Relaxed structures: MgV2O2F8

In MgV2O2F8 at 1 GPa, every Mg atom was replaced by Ca, Mn or Zn. Each began in the structure of MgV2O2F8, and the atoms and the lattice relaxed at 1 GPa within its symmetry.

MgV2O2F8 (C2/m), at 1 GPa, relaxed in rev-vdW-DF2 (VASP):
{"group": "C2/m", "cell": {"a": 8.434, "b": 6.427, "c": 7.332, "beta": 116.52}, "sites": [["F", "4i", 0.0507, 0.5, 0.8583], ["F", "4i", 0.1112, 0, 0.8118], ["F", "8j", 0.1684, 0.2192, 0.1679], ["Mg", "2a", 0, 0, 0], ["O", "4i", 0.2359, 0, 0.5346], ["V", "4i", 0.1871, 0.5, 0.2263]]}

CaV2O2F8 (C2/m), at 1 GPa, relaxed in rev-vdW-DF2 (VASP):
{"group": "C2/m", "cell": {"a": 7.244, "b": 7.318, "c": 7.266, "beta": 114.68}, "sites": [["Ca", "2a", 0, 0, 0], ["F", "4i", 0.0872, 0, 0.7188], ["F", "4i", 0.1284, 0.5, 0.9079], ["F", "8j", 0.1428, 0.2556, 0.1976], ["O", "4i", 0.172, 0.5, 0.4781], ["V", "4i", 0.1527, 0.5, 0.2542]]}

MnV2O2F8 (C2/m), at 1 GPa, spin-polarized, relaxed in rev-vdW-DF2 (VASP):
{"group": "C2/m", "cell": {"a": 8.447, "b": 6.546, "c": 7.267, "beta": 115.75}, "sites": [["F", "4i", 0.0572, 0.5, 0.864], ["F", "4i", 0.1096, 0, 0.7977], ["F", "8j", 0.1714, 0.2233, 0.1695], ["Mn", "2a", 0, 0, 0], ["O", "4i", 0.2469, 0.5, 0.4688], ["V", "4i", 0.1803, 0.5, 0.2299]]}

ZnV2O2F8 (C2/m), at 1 GPa, relaxed in rev-vdW-DF2 (VASP) (doubtful):
{"group": "C2/m", "cell": {"a": 8.368, "b": 6.493, "c": 7.231, "beta": 114.69}, "sites": [["F", "4i", 0.0583, 0.5, 0.863], ["F", "4i", 0.1093, 0, 0.7968], ["F", "8j", 0.168, 0.222, 0.1701], ["O", "4i", 0.2422, 0.5, 0.4663], ["V", "4i", 0.1793, 0.5, 0.2285], ["Zn", "2a", 0, 0, 0]]}
